Relaxed point defects in BaTiN2 (P21/c)

Each is one defect in a periodic cell, named by the atoms that it adds and removes. Nearby atoms may have rearranged, and its site needn't be the most stable one. Unless it was free, the lattice is the bulk crystal's, which may come from another functional.

One interstitial Ti atom (Ba12N24Ti13, charge +3, atomic moments summing to 0.8 μB), loosely relaxed in r2SCAN:
49
Lattice="-2.2 -7.7597 5.6475 6.5649 -7.7597 0.0074 4.3649 7.7597 5.6549" pbc="T T T"
N 5.01 -5.841 0.531
Ba 1.809 0.32 1.164
Ba 3.905 -3.268 1.491
N 0.599 -2.08 2.156
N 4.279 -8.316 2.332
Ti 4.858 -6.5 2.334
N 4.202 -0.728 2.679
N 6.53 -7.005 3.12
Ti 5.977 -8.807 3.239
N 3.754 -5.297 3.352
Ba 0.941 -4.433 3.42
Ti 5.952 -1.247 3.364
Ba 7.09 -4.524 4.015
Ba 2.576 -8.435 4.456
Ba 2.399 -0.831 4.813
Ba 9.124 -0.241 4.795
N 3.583 -10.967 5.027
Ti 3.754 2.771 5.006
Ti 4.091 -12.783 5.051
N 6.187 -9.239 5.113
N 5.833 -1.939 5.113
Ti 3.749 -5.124 5.243
N 3.204 4.602 5.216
N -0.525 -4.591 5.885
N 2.773 -3.549 5.918
N 5.417 3.146 5.918
Ti 5.182 -10.529 5.996
N 2.55 1.702 6
Ti 4.943 4.997 6.018
N 2.546 -6.337 6.167
N 5.383 -4.676 6.194
Ti 4.749 -2.885 6.33
Ti 1.393 -4.803 6.581
Ba 6.12 0.429 6.56
Ba 6.174 -7.16 6.831
Ba 7.987 -3.296 7.403
N 4.794 -10.07 7.823
Ti 2.752 1.187 7.87
N 5.225 -2.131 7.976
N 2.268 -0.613 8.022
Ti 2.674 -6.75 8.095
Ba 0.911 -2.65 8.239
N 1.525 -5.25 8.606
N 4.462 0.764 8.691
Ti 3.951 -1.052 8.898
N 4.345 -7.163 8.996
N 8.056 -5.65 8.979
Ba 5.118 -4.457 9.484
N 4.017 -1.746 10.688

N in place of one Ba atom (Ba11N25Ti12, charge +1), loosely relaxed in r2SCAN:
48
Lattice="-2.2 -7.7597 5.6475 6.5649 -7.7597 0.0074 4.3649 7.7597 5.6549" pbc="T T T"
N 4.652 -6.05 0.72
Ba 3.697 -3.62 1.872
N 2.631 -0.674 1.922
N 1.671 -1.575 2.258
N 4.601 -8.625 2.496
Ti 4.814 -6.751 2.512
N 3.848 -0.776 2.456
Ti 5.879 -1.131 3.208
Ti 6.336 -8.813 3.259
N 3.439 -5.853 3.475
N 3.748 2.513 3.525
N 6.461 -7.01 3.55
Ba 7.419 -4.5 3.702
Ba 0.691 -4.66 4.015
Ba 9.104 -0.546 4.646
Ba 2.188 -8.284 4.799
N 6.382 -9.675 4.946
N 6.309 -1.714 4.931
Ba 2.492 -0.509 4.918
N 3.35 -3.188 5.145
N 3.174 -10.993 5.194
Ti 3.777 -5.04 5.184
Ti 3.709 -12.853 5.287
Ti 3.814 3.004 5.396
N 3.404 4.842 5.639
Ti 4.91 -10.513 5.929
N 5.541 -4.627 5.903
Ti 5.083 -2.795 5.941
N 5.401 -12.299 6.069
N 5.57 3.352 6.224
Ti 5.199 5.228 6.154
N 2.485 -5.861 6.316
N 2.513 1.944 6.28
Ba 6.062 -7.235 6.652
Ba 6.216 0.575 6.661
Ba 1.398 -3.295 7.226
Ba 7.946 -3.34 7.584
N 4.834 -9.774 7.711
N 5.132 -2.124 7.718
N 2.088 -0.71 7.919
Ti 2.582 1.143 8.011
Ti 2.368 -6.503 8.05
Ti 3.845 -1.149 8.699
N 4.358 0.675 8.657
N 4.062 -7.043 8.763
N 7.911 -5.735 9.144
Ba 4.995 -4.388 9.485
N 4.036 -1.895 10.446

N in place of one Ba atom (Ba11N25Ti12, charge +3), loosely relaxed in r2SCAN:
48
Lattice="-2.2 -7.7597 5.6475 6.5649 -7.7597 0.0074 4.3649 7.7597 5.6549" pbc="T T T"
N 4.648 -6.074 0.731
Ba 3.606 -3.757 1.798
N 2.582 -1.014 2.143
N 1.473 -1.419 2.153
N 3.729 -0.699 2.235
Ti 4.841 -6.773 2.512
N 4.489 -8.646 2.595
Ti 5.985 -1.198 3.258
Ti 6.191 -8.896 3.385
N 3.504 -5.859 3.473
N 3.703 2.414 3.487
N 6.474 -7.105 3.593
Ba 7.424 -4.526 3.705
Ba 0.654 -4.805 4.245
Ba 9.102 -0.502 4.545
Ba 2.355 -8.364 4.606
N 6.394 -9.731 5.042
N 3.421 -3.1 4.977
N 6.408 -1.719 4.974
Ba 2.422 -0.456 5.045
Ti 3.799 -4.981 5.146
Ti 3.715 -12.837 5.344
Ti 3.792 2.956 5.329
N 3.185 -10.97 5.351
N 3.377 4.812 5.379
N 5.522 -4.596 5.927
Ti 5.091 -2.75 5.915
Ti 5.114 5.212 5.994
Ti 4.935 -10.536 6.073
N 5.545 3.386 6.134
N 5.377 -12.329 6.218
N 2.504 -5.787 6.305
N 2.477 1.987 6.262
Ba 6.217 0.579 6.628
Ba 6.05 -7.196 6.68
Ba 1.404 -3.237 7.35
Ba 7.937 -3.347 7.457
N 5.089 -2.078 7.691
N 5.039 -9.764 7.842
N 2.099 -0.621 7.899
Ti 2.421 -6.469 8.017
Ti 2.608 1.222 8.017
N 4.38 0.721 8.636
Ti 3.848 -1.083 8.703
N 4.061 -7.097 8.758
N 7.966 -5.641 9.171
Ba 5.065 -4.331 9.415
N 4.098 -1.842 10.457

N in place of one Ba atom (Ba11N25Ti12, charge -1, atomic moments summing to 1.4 μB), loosely relaxed in r2SCAN:
48
Lattice="-2.2 -7.7597 5.6475 6.5649 -7.7597 0.0074 4.3649 7.7597 5.6549" pbc="T T T"
N 4.634 -5.956 0.644
Ba 3.472 -3.5 1.78
N 3.44 -0.466 1.86
N 0.629 -2.267 2.35
Ti 4.746 -6.686 2.439
N 4.244 -8.513 2.492
N 4.448 -0.942 2.478
Ti 5.978 -8.921 3.318
Ti 6.236 -1.078 3.331
N 6.384 -7.06 3.387
N 3.406 -5.699 3.381
N 3.742 2.309 3.408
Ba 7.424 -4.543 3.647
Ba 0.577 -4.508 3.967
Ba 2.334 -0.508 4.442
Ba 2.247 -8.209 4.746
Ba 9.208 -0.508 4.726
N 6.215 -9.505 5.13
Ti 3.795 -4.942 5.08
N 3.301 -3.09 5.1
N 6.364 -1.635 5.118
Ti 3.741 -12.719 5.322
Ti 3.736 2.799 5.266
N 3.187 -10.867 5.407
N 3.219 4.618 5.394
N 5.562 -4.531 5.773
Ti 5.028 -2.717 5.957
N 5.448 3.168 6.071
N 5.421 -12.24 6.163
Ti 4.937 -10.433 6.173
N 2.442 1.709 6.161
Ti 4.959 5.037 6.151
N 2.701 -5.872 6.303
Ba 6.16 -7.15 6.61
Ba 6.19 0.569 6.714
Ba 1.473 -3.26 7.318
Ba 7.934 -3.325 7.403
N 4.976 -2.24 7.797
N 5.267 -9.79 7.977
Ti 2.58 -6.559 8.006
Ti 2.62 1.122 7.997
N 2.059 -0.692 8.154
N 4.372 0.667 8.689
N 4.333 -6.976 8.789
Ti 3.82 -1.159 8.863
N 8.103 -5.533 9.129
Ba 5.044 -4.371 9.569
N 3.989 -1.877 10.616

N in place of one Ba atom (Ba11N25Ti12, charge -3), relaxed in r2SCAN:
48
Lattice="-2.2 -7.7597 5.6475 6.5649 -7.7597 0.0074 4.3649 7.7597 5.6549" pbc="T T T"
N 4.634 -5.931 0.621
Ba 3.503 -3.332 1.787
N 3.553 -0.47 1.875
N 0.547 -2.259 2.33
Ti 4.699 -6.641 2.421
N 4.218 -8.485 2.455
N 4.603 -0.984 2.603
Ti 5.933 -8.875 3.306
N 3.348 -5.66 3.343
N 6.336 -7.01 3.358
Ti 6.284 -1.073 3.363
N 3.769 2.26 3.426
Ba 7.433 -4.498 3.663
Ba 0.574 -4.466 3.925
Ba 2.368 -0.509 4.249
Ba 9.176 -0.5 4.722
Ba 2.163 -8.165 4.87
N 6.167 -9.461 5.108
Ti 3.781 -4.936 5.062
N 3.23 -3.107 5.113
N 6.448 -1.681 5.208
Ti 3.742 -12.679 5.309
Ti 3.713 2.754 5.254
N 3.181 -10.846 5.414
N 3.186 4.583 5.37
N 5.566 -4.512 5.707
Ti 5.011 -2.699 5.92
N 5.437 -12.232 6.134
N 5.413 3.148 6.09
Ti 4.913 5.005 6.142
Ti 4.95 -10.41 6.203
N 2.423 1.658 6.153
N 2.82 -5.922 6.326
Ba 6.153 -7.148 6.612
Ba 6.188 0.56 6.727
Ba 1.52 -3.313 7.343
Ba 7.904 -3.292 7.386
N 4.91 -2.283 7.784
N 5.369 -9.822 7.981
Ti 2.585 -6.704 8.019
Ti 2.611 1.109 7.997
N 2.053 -0.701 8.199
N 4.364 0.663 8.697
N 4.469 -6.985 8.85
Ti 3.81 -1.171 8.87
N 8.123 -5.5 9.112
Ba 5 -4.431 9.575
N 3.944 -1.9 10.619

N in place of one Ba atom (Ba11N25Ti12, charge +2, atomic moments summing to 0.7 μB), loosely relaxed in r2SCAN:
48
Lattice="-2.2 -7.7597 5.6475 6.5649 -7.7597 0.0074 4.3649 7.7597 5.6549" pbc="T T T"
N 4.653 -6.044 0.723
Ba 3.636 -3.664 1.815
N 1.582 -1.564 2.191
N 2.553 -0.757 2.224
N 3.816 -0.789 2.305
N 4.526 -8.627 2.544
Ti 4.815 -6.75 2.514
Ti 5.936 -1.178 3.191
Ti 6.253 -8.85 3.314
N 3.456 -5.843 3.47
N 3.721 2.437 3.501
N 6.439 -7.053 3.597
Ba 7.428 -4.512 3.696
Ba 0.68 -4.741 4.148
Ba 9.085 -0.523 4.577
Ba 2.306 -8.331 4.681
N 6.331 -1.716 4.923
N 6.404 -9.702 4.984
Ba 2.448 -0.466 5.025
N 3.353 -3.143 5.076
Ti 3.779 -5.01 5.165
Ti 3.723 -12.827 5.32
N 3.193 -10.966 5.279
Ti 3.806 2.971 5.351
N 3.4 4.822 5.484
N 5.52 -4.602 5.918
Ti 5.069 -2.765 5.918
Ti 4.937 -10.512 6.001
N 5.404 -12.301 6.148
Ti 5.173 5.198 6.081
N 5.563 3.344 6.159
N 2.484 -5.839 6.299
N 2.498 1.967 6.279
Ba 6.221 0.572 6.626
Ba 6.054 -7.199 6.67
Ba 1.409 -3.28 7.299
Ba 7.948 -3.342 7.512
N 5.101 -2.095 7.697
N 5 -9.755 7.779
N 2.096 -0.657 7.921
Ti 2.389 -6.507 8.022
Ti 2.602 1.192 8.027
N 4.068 -7.082 8.725
Ti 3.847 -1.115 8.714
N 4.375 0.699 8.657
N 7.941 -5.675 9.163
Ba 5.015 -4.38 9.428
N 4.09 -1.886 10.458

N in place of one Ba atom (Ba11N25Ti12, charge -2, atomic moments summing to 0.7 μB), loosely relaxed in r2SCAN:
48
Lattice="-2.2 -7.7597 5.6475 6.5649 -7.7597 0.0074 4.3649 7.7597 5.6549" pbc="T T T"
N 4.641 -5.925 0.627
Ba 3.487 -3.383 1.754
N 3.546 -0.482 1.86
N 0.535 -2.27 2.327
Ti 4.716 -6.644 2.425
N 4.205 -8.479 2.476
N 4.546 -0.98 2.564
Ti 5.929 -8.89 3.311
N 3.376 -5.648 3.348
N 6.354 -7.031 3.364
Ti 6.271 -1.081 3.358
N 3.754 2.237 3.421
Ba 7.431 -4.512 3.652
Ba 0.577 -4.484 3.943
Ba 2.319 -0.496 4.366
Ba 9.198 -0.476 4.696
Ba 2.201 -8.173 4.77
N 6.199 -9.458 5.12
Ti 3.791 -4.938 5.072
N 3.248 -3.096 5.13
N 6.383 -1.648 5.172
Ti 3.755 -12.68 5.315
Ti 3.703 2.766 5.251
N 3.185 4.596 5.348
N 3.205 -10.832 5.409
N 5.571 -4.516 5.722
Ti 5.005 -2.716 5.952
N 5.448 -12.232 6.143
N 5.405 3.155 6.078
Ti 4.914 5.017 6.129
Ti 4.966 -10.421 6.188
N 2.418 1.671 6.155
N 2.84 -5.961 6.32
Ba 6.135 -7.132 6.651
Ba 6.183 0.573 6.726
Ba 1.497 -3.319 7.359
Ba 7.909 -3.31 7.388
N 4.939 -2.28 7.801
N 5.327 -9.801 7.979
Ti 2.604 -6.68 8.028
Ti 2.617 1.109 7.998
N 2.059 -0.703 8.166
N 4.37 0.663 8.693
N 4.441 -6.985 8.866
Ti 3.815 -1.169 8.866
N 8.132 -5.506 9.123
Ba 5.024 -4.402 9.575
N 3.956 -1.895 10.616

N in place of one Ba atom (Ba11N25Ti12, charge -4, atomic moments summing to 0.6 μB), relaxed in r2SCAN:
48
Lattice="-2.2 -7.7597 5.6475 6.5649 -7.7597 0.0074 4.3649 7.7597 5.6549" pbc="T T T"
N 4.614 -5.937 0.618
Ba 3.516 -3.354 1.806
N 3.562 -0.48 1.871
N 0.59 -2.242 2.328
Ti 4.7 -6.611 2.44
N 4.215 -8.483 2.462
N 4.616 -0.997 2.591
Ti 5.938 -8.874 3.302
N 6.358 -7.009 3.399
N 3.286 -5.7 3.356
Ti 6.297 -1.088 3.356
N 3.771 2.256 3.428
Ba 7.401 -4.522 3.696
Ba 0.569 -4.449 3.915
Ba 2.355 -0.508 4.239
Ba 9.182 -0.508 4.724
Ba 2.168 -8.162 4.861
N 6.17 -9.484 5.109
Ti 3.774 -4.939 5.053
N 3.217 -3.113 5.111
N 6.462 -1.702 5.203
Ti 3.733 -12.686 5.319
Ti 3.698 2.769 5.252
N 3.174 -10.855 5.415
N 3.205 4.617 5.385
N 5.552 -4.517 5.729
Ti 5.008 -2.698 5.918
N 5.442 -12.244 6.119
N 5.42 3.139 6.079
Ti 4.947 5.006 6.144
Ti 4.95 -10.421 6.205
N 2.393 1.692 6.155
N 2.828 -5.924 6.338
Ba 6.149 -7.151 6.591
Ba 6.21 0.568 6.726
Ba 1.498 -3.322 7.349
Ba 7.911 -3.253 7.394
N 4.926 -2.269 7.778
N 5.398 -9.815 7.976
Ti 2.588 -6.714 8.024
Ti 2.597 1.121 7.99
N 2.049 -0.694 8.178
N 4.353 0.68 8.684
Ti 3.81 -1.158 8.849
N 4.472 -6.992 8.856
N 8.102 -5.509 9.119
Ba 5.002 -4.43 9.566
N 3.947 -1.884 10.591

N in place of one Ti atom (Ba12N25Ti11, charge +1), loosely relaxed in r2SCAN:
48
Lattice="-2.2 -7.7597 5.6475 6.5649 -7.7597 0.0074 4.3649 7.7597 5.6549" pbc="T T T"
N 4.761 -6.082 0.559
Ba 3.519 -3.382 1.962
N 0.842 -2.163 2.151
Ti 4.852 -6.744 2.419
N 4.301 -0.718 2.499
N 4.338 -8.552 2.589
N 6.6 -7.048 3.177
Ti 6.021 -1.168 3.166
Ti 6.201 -8.95 3.307
N 3.62 -5.699 3.416
N 3.661 2.182 3.372
Ba 7.317 -4.552 3.909
Ba 0.665 -4.317 3.95
Ba 9.024 -0.526 4.629
Ba 2.598 -8.414 4.707
Ba 2.57 -0.524 4.677
N 6.581 -9.521 5
N 6.25 -1.797 4.961
Ti 3.712 -5.053 5.205
N 3.251 -3.205 5.179
Ti 3.78 2.795 5.173
N 3.306 4.648 5.225
Ti 3.744 -12.737 5.319
N 3.481 -10.852 5.897
N 5.549 3.15 5.9
N 5.432 -4.63 6.045
Ti 4.963 -2.784 6.004
Ti 5.064 5.008 6.008
N 2.405 -6.058 6.179
N 2.492 1.848 6.243
N 5.346 -12.157 6.448
Ba 6.208 -7.344 6.503
N 4.584 -11.042 6.673
Ba -0.365 -7.258 6.713
Ba 6.176 0.558 6.749
Ba 1.314 -3.213 7.324
Ba 8.026 -3.247 7.267
N 4.888 -10.225 7.669
N 4.993 -2.073 7.782
Ti 2.626 -6.635 7.977
Ti 2.588 1.244 8.056
N 2.032 -0.579 8.178
N 4.422 -7.156 8.651
N 4.317 0.8 8.799
Ti 3.831 -1.046 8.886
N 8.059 -5.307 9.15
Ba 5.046 -4.449 9.33
N 4.112 -1.705 10.66

N in place of one Ti atom (Ba12N25Ti11, charge +3, atomic moments summing to 1.4 μB), loosely relaxed in r2SCAN:
48
Lattice="-2.2 -7.7597 5.6475 6.5649 -7.7597 0.0074 4.3649 7.7597 5.6549" pbc="T T T"
N 5.029 -5.947 0.717
Ba 3.604 -3.346 1.901
N 0.694 -2.141 2.314
N 4.364 -8.517 2.443
N 4.328 -0.696 2.447
Ti 4.871 -6.679 2.502
Ti 6.078 -1.159 3.061
Ti 5.957 -9.009 3.36
N 3.554 -5.705 3.413
N 3.67 2.148 3.434
N 6.509 -7.193 3.468
Ba 0.786 -4.517 3.803
Ba 7.338 -4.456 3.864
Ba 2.592 -0.502 4.597
Ba 2.509 -8.284 4.688
Ba 9.1 -0.474 4.696
N 6.254 -1.837 4.853
N 5.73 -9.815 5.23
Ti 3.71 -5.019 5.209
N 3.243 -3.175 5.187
Ti 3.777 2.774 5.241
Ti 3.909 -12.641 5.296
N 3.288 4.617 5.273
N 3.573 -10.72 5.594
N 5.455 -4.608 5.991
Ti 4.978 -2.759 5.982
N 5.527 3.178 6.037
N 5.608 -11.971 6.14
N 4.958 -10.605 6.111
Ti 5.003 5.014 6.111
N 2.397 -5.975 6.215
N 2.489 1.782 6.253
Ba 6.252 -7.188 6.572
Ba 6.187 0.496 6.71
Ba -0.421 -7.266 6.764
Ba 7.986 -3.326 7.31
N 4.932 -10.075 7.43
Ba 1.431 -3.308 7.416
N 5.024 -2.118 7.796
Ti 2.651 -6.611 7.994
Ti 2.63 1.173 8.066
N 2.067 -0.635 8.195
N 4.447 -7.118 8.665
N 4.372 0.716 8.795
Ti 3.842 -1.11 8.913
N 8.092 -5.412 9.176
Ba 5.07 -4.422 9.441
N 4.053 -1.707 10.747

N in place of one Ti atom (Ba12N25Ti11, charge -1), loosely relaxed in r2SCAN:
48
Lattice="-2.2 -7.7597 5.6475 6.5649 -7.7597 0.0074 4.3649 7.7597 5.6549" pbc="T T T"
N 5.386 -6.042 0.805
Ba 3.734 -3.341 1.745
N 0.746 -2.125 2.26
N 4.323 -0.761 2.447
Ti 4.961 -6.681 2.547
N 4.346 -8.504 2.566
Ti 6.111 -1.131 3.339
Ti 6.066 -9.027 3.357
N 6.589 -7.178 3.45
N 3.533 2.123 3.434
N 3.727 -5.544 3.451
Ba 1.041 -4.556 3.598
Ba 7.237 -4.357 4.029
Ba 2.533 -0.538 4.608
Ba 2.51 -8.528 4.747
Ba 9.138 -0.514 4.664
N 5.689 -10.582 4.855
N 2.604 -11.154 5.029
Ti 3.719 -12.57 5.072
N 6.583 -9.703 5.226
N 6.17 -1.721 5.194
Ti 3.711 2.759 5.236
Ti 3.731 -5.003 5.306
N 3.22 4.604 5.346
N 5.594 -11.784 5.387
N 3.207 -3.173 5.39
N 5.468 3.158 6.068
Ti 4.959 5.006 6.116
N 2.452 -6.081 6.216
N 5.44 -4.587 6.154
Ti 4.926 -2.732 6.182
N 2.436 1.784 6.237
Ba -0.54 -7.148 6.717
Ba 6.134 -7.333 6.805
Ba 6.218 0.459 6.784
Ba 1.179 -3.259 7.441
Ba 7.915 -3.336 7.519
Ti 2.575 -6.68 8.047
N 5.11 -2.028 7.951
Ti 2.561 1.151 8.034
N 2.104 -0.695 8.119
N 5.247 -9.818 8.163
N 4.322 -7.014 8.842
N 4.32 0.788 8.818
Ti 3.831 -1.051 8.936
N 7.807 -5.695 9.043
Ba 4.937 -4.398 9.377
N 3.885 -1.607 10.761

N in place of one Ti atom (Ba12N25Ti11, charge -3), loosely relaxed in r2SCAN:
48
Lattice="-2.2 -7.7597 5.6475 6.5649 -7.7597 0.0074 4.3649 7.7597 5.6549" pbc="T T T"
N 5.465 -6.159 0.792
Ba 3.607 -3.348 1.828
N 0.813 -2.07 2.197
N 4.353 -8.545 2.545
Ti 4.999 -6.743 2.539
N 4.345 -0.791 2.45
Ti 6.124 -9.077 3.401
N 3.749 -5.565 3.41
Ti 6.126 -1.117 3.371
N 3.495 2.126 3.389
N 6.615 -7.164 3.466
Ba 0.857 -4.409 3.754
Ba 7.232 -4.371 4.024
Ba 2.531 -0.583 4.674
Ba 9.176 -0.511 4.653
Ba 2.644 -8.62 4.803
N 5.562 -10.367 4.913
Ti 3.718 -12.532 5.166
N 2.477 -11.201 5.151
N 0.257 -1.9 5.173
N 6.166 -1.699 5.221
Ti 3.696 2.751 5.199
Ti 3.746 -5.041 5.256
N 3.191 4.591 5.348
N 5.487 -11.698 5.434
N 3.246 -3.213 5.351
N 5.457 3.159 6.006
N 5.464 -4.609 6.117
Ti 4.943 5.006 6.091
N 2.509 -6.141 6.204
Ti 4.939 -2.764 6.173
N 2.417 1.796 6.209
Ba 6.083 -7.456 6.713
Ba -0.552 -7.167 6.721
Ba 6.247 0.496 6.84
Ba 1.089 -3.239 7.338
Ba 7.92 -3.349 7.49
Ti 2.566 -6.698 8.044
N 5.115 -2.062 7.951
Ti 2.553 1.172 8.011
N 2.101 -0.687 8.083
N 5.323 -9.748 8.246
N 4.332 0.798 8.748
N 4.292 -6.998 8.882
Ti 3.835 -1.034 8.889
N 7.885 -5.631 9.063
Ba 4.929 -4.41 9.372
N 3.804 -1.573 10.712

N in place of one Ti atom (Ba12N25Ti11, charge +2, atomic moments summing to 0.6 μB), loosely relaxed in r2SCAN:
48
Lattice="-2.2 -7.7597 5.6475 6.5649 -7.7597 0.0074 4.3649 7.7597 5.6549" pbc="T T T"
N 4.765 -6.087 0.589
Ba 3.515 -3.366 1.963
N 0.831 -2.116 2.202
Ti 4.839 -6.726 2.439
N 4.311 -0.703 2.461
N 4.372 -8.575 2.609
Ti 6.034 -1.161 3.124
N 6.582 -7.064 3.216
Ti 6.16 -8.941 3.285
N 3.587 -5.713 3.417
N 3.674 2.163 3.406
Ba 7.332 -4.514 3.886
Ba 0.691 -4.414 3.929
Ba 9.032 -0.528 4.619
Ba 2.533 -8.398 4.734
Ba 2.605 -0.498 4.654
N 6.243 -1.789 4.921
N 6.646 -9.608 5.032
Ti 3.702 -5.045 5.208
N 3.252 -3.198 5.165
Ti 3.772 2.798 5.201
Ti 3.733 -12.745 5.316
N 3.305 4.65 5.251
N 3.488 -10.846 5.868
N 5.436 -4.627 6.015
Ti 4.968 -2.773 5.984
N 5.533 3.172 5.954
Ti 5.053 5.018 6.036
N 2.371 -6.014 6.186
N 2.478 1.839 6.248
N 5.343 -12.152 6.433
Ba 6.247 -7.26 6.514
N 4.597 -11.024 6.637
Ba -0.377 -7.244 6.729
Ba 6.174 0.551 6.741
Ba 7.992 -3.279 7.273
Ba 1.33 -3.244 7.332
N 4.918 -10.195 7.614
N 5.002 -2.081 7.774
Ti 2.636 -6.62 7.973
Ti 2.598 1.227 8.06
N 2.042 -0.59 8.161
N 4.436 -7.148 8.621
N 4.327 0.773 8.804
Ti 3.826 -1.069 8.882
N 8.044 -5.352 9.155
Ba 5.028 -4.448 9.35
N 4.096 -1.713 10.672

N in place of one Ti atom (Ba12N25Ti11, charge -2, atomic moments summing to 0.7 μB), loosely relaxed in r2SCAN:
48
Lattice="-2.2 -7.7597 5.6475 6.5649 -7.7597 0.0074 4.3649 7.7597 5.6549" pbc="T T T"
N 5.436 -6.107 0.803
Ba 3.667 -3.347 1.774
N 0.761 -2.111 2.221
N 4.326 -0.781 2.446
Ti 4.985 -6.715 2.547
N 4.34 -8.519 2.573
Ti 6.091 -9.055 3.378
N 3.763 -5.534 3.437
Ti 6.114 -1.121 3.353
N 3.5 2.122 3.401
N 6.61 -7.177 3.455
Ba 0.953 -4.474 3.701
Ba 7.227 -4.36 4.037
Ba 2.528 -0.561 4.649
Ba 9.149 -0.513 4.664
Ba 2.567 -8.569 4.782
N 5.625 -10.477 4.859
Ti 3.713 -12.552 5.115
N 2.538 -11.175 5.086
N 6.71 -9.676 5.197
N 6.17 -1.694 5.211
Ti 3.702 2.749 5.207
Ti 3.751 -5.016 5.29
N 3.212 4.595 5.335
N 5.534 -11.761 5.373
N 3.234 -3.188 5.389
N 5.459 3.148 6.024
N 5.461 -4.588 6.149
Ti 4.957 4.997 6.097
N 2.484 -6.107 6.207
Ti 4.942 -2.737 6.185
N 2.433 1.787 6.228
Ba -0.556 -7.155 6.71
Ba 6.111 -7.383 6.774
Ba 6.237 0.488 6.82
Ba 1.118 -3.252 7.378
Ba 7.932 -3.356 7.502
Ti 2.562 -6.693 8.041
N 5.13 -2.034 7.957
Ti 2.554 1.157 8.028
N 2.109 -0.699 8.098
N 5.283 -9.78 8.21
N 4.326 0.797 8.792
N 4.297 -7.004 8.856
Ti 3.841 -1.04 8.916
N 7.824 -5.682 9.05
Ba 4.924 -4.403 9.375
N 3.859 -1.594 10.737

Ba in place of one N atom (Ba13N23Ti12, charge +1, atomic moments summing to 1.2 μB), loosely relaxed in r2SCAN:
48
Lattice="-2.2 -7.7597 5.6475 6.5649 -7.7597 0.0074 4.3649 7.7597 5.6549" pbc="T T T"
N 5.001 -5.846 0.689
Ba 3.774 -3.454 1.753
N 0.846 -2.157 2.186
N 4.435 -8.423 2.435
Ti 4.955 -6.596 2.456
N 4.357 -0.791 2.519
N 6.754 -7.024 3.137
Ti 6.188 -8.888 3.245
Ti 6.104 -1.235 3.234
N 3.628 2.144 3.382
N 3.709 -5.607 3.513
Ba 0.835 -4.377 3.769
Ba 2.525 -8.138 4.387
Ba 7.232 -4.368 4.523
Ba 2.51 -0.527 4.643
Ba 9.158 -0.463 4.748
Ti 3.627 -12.657 4.907
N 3.182 -10.804 4.981
N 6.38 -9.529 5.057
N 6.238 -1.819 5.063
Ti 3.705 2.718 5.203
Ti 3.627 -4.965 5.328
N 3.204 4.573 5.317
N 3.164 -3.112 5.371
Ti 4.772 -10.12 5.865
N 5.444 3.06 5.996
Ti 4.905 -2.693 6.125
Ti 4.949 4.886 6.071
N 2.333 -6.037 6.24
N 2.431 1.74 6.216
N 5.294 -4.575 6.268
Ba 6.198 0.532 6.642
Ba -0.027 -7.94 6.684
Ba 6.206 -7.149 6.76
Ba 5.642 -12.846 7.26
Ba 7.956 -3.159 7.586
Ba 1.543 -3.055 7.551
N 4.928 -10.282 7.801
N 5.112 -1.97 7.848
Ti 2.652 -6.684 8.034
Ti 2.585 1.235 8.049
N 2.107 -0.613 8.15
N 4.401 -7.156 8.8
N 4.364 0.805 8.815
N 7.654 -5.656 8.908
Ti 3.864 -1.018 8.884
Ba 4.975 -4.365 9.37
N 3.941 -1.924 10.58

Ba in place of one N atom (Ba13N23Ti12, charge +3), loosely relaxed in r2SCAN:
48
Lattice="-2.2 -7.7597 5.6475 6.5649 -7.7597 0.0074 4.3649 7.7597 5.6549" pbc="T T T"
N 4.991 -5.79 0.665
Ba 2.261 -0.365 1.065
Ba 3.776 -3.473 1.786
N 0.735 -2.205 2.172
N 4.438 -8.37 2.393
Ti 4.987 -6.564 2.414
N 4.417 -0.845 2.528
N 6.779 -7.044 3.034
Ti 6.149 -8.858 3.203
Ti 6.157 -1.278 3.23
N 3.599 2.049 3.381
N 3.834 -5.581 3.569
Ba 0.879 -4.343 3.75
Ba 2.551 -8.097 4.348
Ba 7.133 -4.399 4.443
Ba 2.507 -0.523 4.661
Ba 9.174 -0.434 4.759
Ti 3.619 -12.557 4.942
N 3.133 -10.746 4.995
N 6.263 -9.438 5.045
N 6.222 -1.85 5.054
Ti 3.644 2.695 5.18
N 3.148 4.548 5.259
Ti 3.638 -4.956 5.385
N 3.131 -3.124 5.4
Ti 4.78 -10.207 5.893
N 5.372 3.04 5.992
Ti 4.875 4.856 6.034
Ti 4.874 -2.661 6.141
N 2.388 1.733 6.213
N 2.355 -6.076 6.263
N 5.292 -4.522 6.327
Ba 6.185 0.535 6.572
Ba 6.218 -7.115 6.763
Ba -0.648 -5.252 7.223
Ba 7.94 -3.151 7.523
Ba 1.547 -2.992 7.652
N 4.971 -10.39 7.799
N 5.106 -1.873 7.838
Ti 2.598 1.265 8.049
Ti 2.683 -6.728 8.053
N 2.107 -0.562 8.17
N 4.441 -7.194 8.809
N 7.747 -5.558 8.933
Ti 3.856 -0.973 8.913
N 4.308 0.873 8.965
Ba 4.963 -4.338 9.369
N 3.878 -1.969 10.542
